Relaxed crystal structures

SrYCuSe3 (Cmcm), relaxed in r2SCAN:
{"group": "Cmcm", "cell": {"a": 4.086, "b": 13.552, "c": 10.62}, "sites": [["Sr", "4c", 0, 0.2489, 0.25], ["Y", "4a", 0, 0, 0], ["Cu", "4c", 0, 0.5282, 0.25], ["Se", "4c", 0, 0.9222, 0.25], ["Se", "8f", 0, 0.3617, 0.5678]]}

BaCuInSe3 (Cmcm), relaxed in r2SCAN:
{"group": "Cmcm", "cell": {"a": 4.14, "b": 13.592, "c": 10.69}, "sites": [["Ba", "4c", 0, 0.2524, 0.25], ["In", "4a", 0, 0, 0], ["Cu", "4c", 0, 0.5406, 0.25], ["Se", "4c", 0, 0.9382, 0.25], ["Se", "8f", 0, 0.3678, 0.5519]]}

NaCuHfSe3 (Cmcm), relaxed in r2SCAN:
{"group": "Cmcm", "cell": {"a": 3.819, "b": 13.579, "c": 10.107}, "sites": [["Na", "4c", 0, 0.245, 0.25], ["Hf", "4a", 0, 0, 0], ["Cu", "4c", 0, 0.5306, 0.25], ["Se", "4c", 0, 0.9203, 0.25], ["Se", "8f", 0, 0.3676, 0.5568]]}

NaCuHfSeS2 (Cmcm), relaxed in r2SCAN:
{"group": "Cmcm", "cell": {"a": 3.707, "b": 13.267, "c": 9.958}, "sites": [["Na", "4c", 0, 0.2348, 0.25], ["Hf", "4a", 0, 0, 0], ["Cu", "4c", 0, 0.5302, 0.25], ["Se", "4c", 0, 0.9125, 0.25], ["S", "8f", 0, 0.3749, 0.5614]]}

NaCuHfSe2S (Cmcm), relaxed in r2SCAN:
{"group": "Cmcm", "cell": {"a": 3.785, "b": 13.445, "c": 9.833}, "sites": [["Na", "4c", 0, 0.2614, 0.25], ["Hf", "4a", 0, 0, 0], ["Cu", "4c", 0, 0.5303, 0.25], ["S", "4c", 0, 0.9317, 0.25], ["Se", "8f", 0, 0.3642, 0.5535]]}

LiCuHfSe2S (Cmcm), relaxed in r2SCAN:
{"group": "Cmcm", "cell": {"a": 3.744, "b": 12.918, "c": 9.824}, "sites": [["Li", "4c", 0, 0.2749, 0.25], ["Hf", "4a", 0, 0, 0], ["Cu", "4c", 0, 0.5254, 0.25], ["S", "4c", 0, 0.9207, 0.25], ["Se", "8f", 0, 0.36, 0.5598]]}
